Relaxed structures: R-3m Bi2Te2S(0001) on P21/c CaTiSiO5(100)

4 cells of Bi2Te2S(0001) on 1 of CaTiSiO5(100), with [10-10] along [001]; the film is strained by +2.1% and −5.0% in the plane and +1.9% along its normal. The learned potential PET-MAD placed the film on the substrate, for up to three pairs of terminations. DFT then relaxed up to 6 Å on each side of the interface, with the rest of the substrate held and the rest of the film rigid, and the same atoms of each slab alone.

The interface (24 Bi, 16 Ca, 80 O, 12 S, 16 Si, 24 Te and 16 Ti atoms), relaxed in r2SCAN+rVV10:
188
Lattice="7.0119 0 0 0 8.7017 0 0 0 67.2" pbc="T T F"
O 5.903 5.907 7.021
O 2.403 7.143 7.018
O 4.569 0.252 7.46
O 1.061 4.1 7.461
O 6.87 1.618 7.565
O 3.364 2.733 7.564
Ca 3.505 5.179 7.736
Ca 7.008 7.874 7.737
Si 6.732 4.934 7.971
Si 3.228 8.118 7.97
Ti 5.02 1.986 8.077
Ti 1.514 2.365 8.077
O 2.146 0.518 8.57
O 5.651 3.833 8.574
O 0.361 5.928 9.128
O 3.869 7.129 9.13
O 4.829 1.597 9.872
O 1.324 2.753 9.872
O 3.18 4.66 10.295
O 6.685 8.393 10.295
Ti 0.22 6.543 10.918
Ti 3.726 6.509 10.918
Si 5.491 0.556 10.984
Ca 1.98 0.671 10.971
Ca 5.484 3.678 10.971
Si 1.985 3.796 10.984
O 5.454 5.911 11.001
O 1.948 7.141 10.999
O 0.764 4.679 11.582
O 4.27 8.374 11.584
O 6.109 1.603 12.065
O 2.603 2.748 12.065
O 3.489 5.954 12.841
O 6.995 7.099 12.841
O 1.835 0.334 13.331
O 5.341 4.017 13.331
Si 4.143 4.946 13.949
Si 0.637 8.107 13.949
O 4.139 1.556 13.957
Ti 2.381 2.18 13.953
Ti 5.887 2.171 13.953
O 0.633 2.795 13.957
Ca 0.621 5.055 13.954
Ca 4.127 7.998 13.954
O 6.449 0.331 14.569
O 2.943 4.02 14.569
O 4.803 5.953 15.055
O 1.297 7.1 15.055
O 2.174 1.602 15.845
O 5.68 2.749 15.845
O 0.528 4.681 16.331
O 4.035 8.371 16.331
Ca 6.356 0.704 16.946
Ca 2.85 3.647 16.946
O 2.838 5.907 16.943
Ti 1.09 6.522 16.947
Ti 4.596 6.531 16.947
O 6.344 7.146 16.943
Si 2.835 0.595 16.951
Si 6.34 3.756 16.951
O 5.142 4.685 17.569
O 1.636 8.368 17.569
O 3.488 1.603 18.059
O 6.994 2.748 18.059
O 0.868 5.954 18.835
O 4.374 7.099 18.835
O 6.226 0.334 19.325
O 2.72 4.017 19.325
Ti 3.267 2.171 19.948
Ti 6.772 2.18 19.948
Si 1.522 4.946 19.943
Ca 5.012 5.055 19.948
Ca 1.506 7.998 19.948
Si 5.028 8.107 19.943
O 1.519 1.556 19.951
O 5.025 2.795 19.951
O 3.828 0.331 20.563
O 0.322 4.02 20.563
O 2.182 5.953 21.049
O 5.688 7.1 21.049
O 6.566 1.602 21.839
O 3.06 2.749 21.839
O 4.92 4.681 22.325
O 1.414 8.371 22.325
Si 0.214 0.595 22.945
Ca 3.736 0.704 22.94
Ca 0.23 3.647 22.94
Si 3.72 3.756 22.945
O 0.217 5.907 22.937
Ti 1.975 6.531 22.941
Ti 5.481 6.522 22.941
O 3.723 7.146 22.937
O 2.521 4.685 23.563
O 6.027 8.368 23.563
O 0.868 1.603 24.053
O 4.374 2.748 24.053
O 5.237 5.957 24.842
O 1.731 7.095 24.842
O 3.583 0.325 25.309
O 0.077 4.025 25.309
O 5.908 1.553 25.908
O 2.402 2.797 25.908
Si 5.87 4.909 25.919
Ca 2.396 5.033 25.923
Ca 5.902 8.019 25.923
Si 2.364 8.143 25.919
Ti 0.633 2.166 25.966
Ti 4.139 2.184 25.966
O 1.172 0.315 26.604
O 4.678 4.036 26.604
O 6.526 5.942 27.038
O 3.02 7.11 27.038
O 3.976 1.574 27.766
O 0.47 2.776 27.766
O 2.217 4.853 28.304
O 5.723 8.199 28.304
Ti 6.318 6.337 28.839
Ti 2.812 6.714 28.839
Si 4.627 0.578 28.907
Si 1.121 3.772 28.907
Ca 0.821 0.808 29.141
Ca 4.327 3.542 29.141
O 4.5 5.955 29.297
O 0.994 7.097 29.298
O 6.812 4.617 29.436
O 3.306 8.434 29.436
O 5.442 1.551 29.876
O 1.935 2.799 29.877
Te 2.25 1.06 32.421
Te 5.756 3.283 32.421
Te 2.241 5.44 32.367
Te 5.747 7.605 32.367
Bi 6.86 1.069 34.209
Bi 3.354 3.274 34.209
Bi 6.824 5.439 34.165
Bi 3.319 7.606 34.165
S 4.444 1.113 35.953
S 0.938 3.231 35.953
S 4.468 5.386 35.952
S 0.962 7.66 35.952
Bi 2.046 1.083 37.711
Bi 5.552 3.258 37.711
Bi 2.046 5.434 37.711
Bi 5.552 7.609 37.711
Te 6.661 1.084 39.515
Te 3.155 3.26 39.515
Te 6.661 5.435 39.515
Te 3.155 7.61 39.515
Te 4.475 1.083 42.77
Te 0.969 3.259 42.77
Te 4.475 5.434 42.77
Te 0.969 7.61 42.77
Bi 2.075 1.082 44.573
Bi 5.581 3.257 44.573
Bi 2.075 5.433 44.573
Bi 5.581 7.608 44.573
S 6.738 1.085 46.335
S 3.232 3.26 46.335
S 6.738 5.435 46.335
S 3.232 7.611 46.335
Bi 4.384 1.083 48.096
Bi 0.878 3.258 48.096
Bi 4.384 5.434 48.096
Bi 0.878 7.609 48.096
Te 1.986 1.084 49.9
Te 5.492 3.26 49.9
Te 1.986 5.435 49.9
Te 5.492 7.61 49.9
Te 6.812 1.083 53.155
Te 3.306 3.259 53.155
Te 6.812 5.434 53.155
Te 3.306 7.61 53.155
Bi 4.412 1.082 54.959
Bi 0.906 3.257 54.959
Bi 4.412 5.433 54.959
Bi 0.906 7.608 54.959
S 2.002 1.087 56.712
S 5.508 3.262 56.712
S 2.002 5.438 56.712
S 5.508 7.613 56.712
Bi 6.619 1.087 58.482
Bi 3.113 3.263 58.482
Bi 6.619 5.438 58.482
Bi 3.113 7.614 58.482
Te 4.209 1.088 60.28
Te 0.703 3.263 60.28
Te 4.209 5.439 60.28
Te 0.703 7.614 60.28

The strained slab of R-3m Bi2Te2S(0001) alone (24 Bi, 12 S and 24 Te atoms), relaxed in r2SCAN+rVV10:
60
Lattice="7.0119 0 0 0 8.7017 0 0 0 40.96" pbc="T T F"
Te 3.512 1.09 6.534
Te 0.006 3.263 6.535
Te 3.51 5.439 6.534
Te 0.003 7.616 6.538
Bi 1.101 1.088 8.335
Bi 4.606 3.264 8.334
Bi 1.1 5.439 8.334
Bi 4.603 7.614 8.333
S 5.718 1.085 10.102
S 2.212 3.263 10.104
S 5.716 5.44 10.101
S 2.21 7.613 10.102
Bi 3.309 1.083 11.857
Bi 6.815 3.258 11.857
Bi 3.309 5.434 11.857
Bi 6.815 7.609 11.857
Te 0.911 1.084 13.661
Te 4.418 3.259 13.661
Te 0.911 5.435 13.661
Te 4.418 7.61 13.661
Te 5.738 1.083 16.916
Te 2.232 3.259 16.916
Te 5.738 5.434 16.916
Te 2.232 7.609 16.916
Bi 3.338 1.082 18.72
Bi 6.844 3.257 18.72
Bi 3.338 5.433 18.72
Bi 6.844 7.608 18.72
S 0.988 1.084 20.481
S 4.494 3.26 20.481
S 0.988 5.435 20.481
S 4.494 7.611 20.481
Bi 5.646 1.083 22.242
Bi 2.14 3.258 22.242
Bi 5.646 5.434 22.242
Bi 2.14 7.609 22.242
Te 3.249 1.084 24.047
Te 6.755 3.259 24.047
Te 3.249 5.435 24.047
Te 6.755 7.61 24.047
Te 1.063 1.083 27.301
Te 4.569 3.259 27.301
Te 1.063 5.434 27.301
Te 4.569 7.609 27.301
Bi 5.675 1.082 29.105
Bi 2.169 3.257 29.105
Bi 5.675 5.433 29.105
Bi 2.169 7.608 29.105
S 3.265 1.087 30.858
S 6.771 3.262 30.858
S 3.265 5.437 30.858
S 6.771 7.613 30.858
Bi 0.87 1.087 32.628
Bi 4.376 3.262 32.628
Bi 0.87 5.438 32.628
Bi 4.376 7.613 32.628
Te 5.471 1.087 34.426
Te 1.965 3.263 34.426
Te 5.471 5.438 34.426
Te 1.965 7.614 34.426

The interface (24 Bi, 16 Ca, 80 O, 12 S, 16 Si, 24 Te and 16 Ti atoms), relaxed in r2SCAN+rVV10:
188
Lattice="7.0119 0 0 0 8.7017 0 0 0 67.2" pbc="T T F"
O 0.198 1.559 7.024
O 3.708 2.79 7.023
O 5.873 4.604 7.46
O 2.366 8.45 7.462
O 1.165 5.968 7.563
O 4.672 7.085 7.563
Ca 4.821 0.829 7.738
Ca 1.313 3.523 7.738
Si 1.027 0.584 7.973
Si 4.535 3.767 7.973
Ti 6.33 6.336 8.075
Ti 2.823 6.716 8.075
O 3.45 4.867 8.571
O 6.955 8.186 8.575
O 1.668 1.575 9.131
O 5.175 2.78 9.134
O 6.137 5.946 9.869
O 2.632 7.106 9.869
O 4.487 0.313 10.294
O 0.981 4.038 10.293
Ti 1.521 2.189 10.921
Ti 5.027 2.162 10.921
O 6.761 1.561 11.007
O 3.255 2.789 11.005
Si 6.801 4.906 10.981
Ca 3.282 5.022 10.973
Ca 6.786 8.029 10.973
Si 3.295 8.146 10.981
O 2.074 0.327 11.581
O 5.58 4.024 11.583
O 0.412 5.953 12.058
O 3.918 7.1 12.058
O 4.795 1.602 12.849
O 1.289 2.749 12.849
O 3.149 4.681 13.334
O 6.655 8.371 13.334
Ca 1.965 0.704 13.95
Ca 5.471 3.647 13.95
O 5.459 5.907 13.947
Ti 0.205 6.531 13.95
Ti 3.711 6.522 13.95
O 1.953 7.146 13.947
Si 5.455 0.595 13.954
Si 1.949 3.756 13.954
O 0.751 4.685 14.573
O 4.257 8.368 14.573
O 6.109 1.603 15.062
O 2.603 2.748 15.062
O 3.489 5.954 15.838
O 6.995 7.099 15.838
O 1.835 0.334 16.328
O 5.341 4.017 16.328
Si 4.143 4.946 16.946
Si 0.637 8.107 16.946
O 4.139 1.556 16.954
Ti 2.381 2.18 16.951
Ti 5.887 2.171 16.951
O 0.633 2.795 16.954
Ca 0.621 5.055 16.951
Ca 4.127 7.998 16.951
O 6.449 0.331 17.566
O 2.943 4.02 17.566
O 4.803 5.953 18.052
O 1.297 7.1 18.052
O 2.174 1.602 18.843
O 5.68 2.749 18.843
O 0.528 4.681 19.328
O 4.035 8.371 19.328
Si 2.835 0.595 19.948
Ca 6.356 0.704 19.944
Ca 2.85 3.647 19.944
Si 6.34 3.756 19.948
O 2.838 5.907 19.941
Ti 1.09 6.522 19.944
Ti 4.596 6.531 19.944
O 6.344 7.146 19.941
O 5.142 4.685 20.567
O 1.636 8.368 20.567
O 3.488 1.603 21.056
O 6.994 2.748 21.056
O 0.868 5.954 21.832
O 4.374 7.099 21.832
O 6.226 0.334 22.322
O 2.72 4.017 22.322
O 1.519 1.556 22.948
Ti 3.267 2.171 22.945
Ti 6.772 2.18 22.945
O 5.025 2.795 22.948
Si 1.522 4.946 22.94
Ca 5.012 5.055 22.945
Ca 1.506 7.998 22.945
Si 5.028 8.107 22.94
O 3.828 0.331 23.561
O 0.322 4.02 23.561
O 2.182 5.953 24.046
O 5.688 7.1 24.046
O 6.543 1.606 24.847
O 3.037 2.745 24.848
O 4.893 4.676 25.311
O 1.387 8.377 25.311
Si 0.168 0.559 25.922
Ca 3.713 0.683 25.921
Ca 0.207 3.668 25.922
Si 3.674 3.792 25.922
O 0.21 5.904 25.902
O 3.716 7.148 25.902
Ti 1.948 6.519 25.963
Ti 5.454 6.533 25.963
O 2.484 4.668 26.606
O 5.99 8.385 26.606
O 0.826 1.592 27.039
O 4.332 2.759 27.039
O 5.289 5.925 27.763
O 1.783 7.128 27.763
O 3.529 0.503 28.303
O 0.023 3.848 28.303
Ti 0.617 1.987 28.84
Ti 4.123 2.364 28.84
Si 5.939 4.929 28.905
Si 2.433 8.124 28.905
Ca 2.132 5.16 29.139
Ca 5.638 7.893 29.139
O 5.812 1.605 29.299
O 2.306 2.747 29.299
O 1.113 0.266 29.436
O 4.618 4.085 29.436
O 6.754 5.903 29.874
O 3.248 7.15 29.874
Te 3.546 1.093 32.367
Te 0.04 3.259 32.366
Te 3.554 5.416 32.42
Te 0.048 7.638 32.42
Bi 1.117 1.092 34.164
Bi 4.623 3.26 34.164
Bi 1.152 5.424 34.208
Bi 4.658 7.63 34.208
S 5.772 1.039 35.95
S 2.266 3.313 35.95
S 5.748 5.468 35.952
S 2.242 7.586 35.951
Bi 3.351 1.087 37.71
Bi 6.857 3.263 37.71
Bi 3.351 5.438 37.71
Bi 6.857 7.614 37.71
Te 0.953 1.088 39.514
Te 4.459 3.264 39.514
Te 0.953 5.439 39.514
Te 4.459 7.615 39.514
Te 5.779 1.088 42.769
Te 2.273 3.263 42.769
Te 5.779 5.439 42.769
Te 2.273 7.614 42.769
Bi 3.379 1.087 44.572
Bi 6.885 3.262 44.572
Bi 3.379 5.437 44.572
Bi 6.885 7.613 44.572
S 1.03 1.089 46.333
S 4.536 3.264 46.333
S 1.03 5.44 46.333
S 4.536 7.615 46.333
Bi 5.688 1.087 48.095
Bi 2.182 3.263 48.095
Bi 5.688 5.438 48.095
Bi 2.182 7.614 48.095
Te 3.29 1.088 49.899
Te 6.796 3.264 49.899
Te 3.29 5.439 49.899
Te 6.796 7.615 49.899
Te 1.105 1.088 53.154
Te 4.61 3.263 53.154
Te 1.105 5.439 53.154
Te 4.61 7.614 53.154
Bi 5.717 1.087 54.957
Bi 2.211 3.262 54.957
Bi 5.717 5.437 54.957
Bi 2.211 7.613 54.957
S 3.306 1.091 56.711
S 6.812 3.267 56.711
S 3.306 5.442 56.711
S 6.812 7.617 56.711
Bi 0.911 1.092 58.48
Bi 4.417 3.267 58.48
Bi 0.911 5.442 58.48
Bi 4.417 7.618 58.48
Te 5.513 1.092 60.279
Te 2.007 3.268 60.279
Te 5.513 5.443 60.279
Te 2.007 7.618 60.279
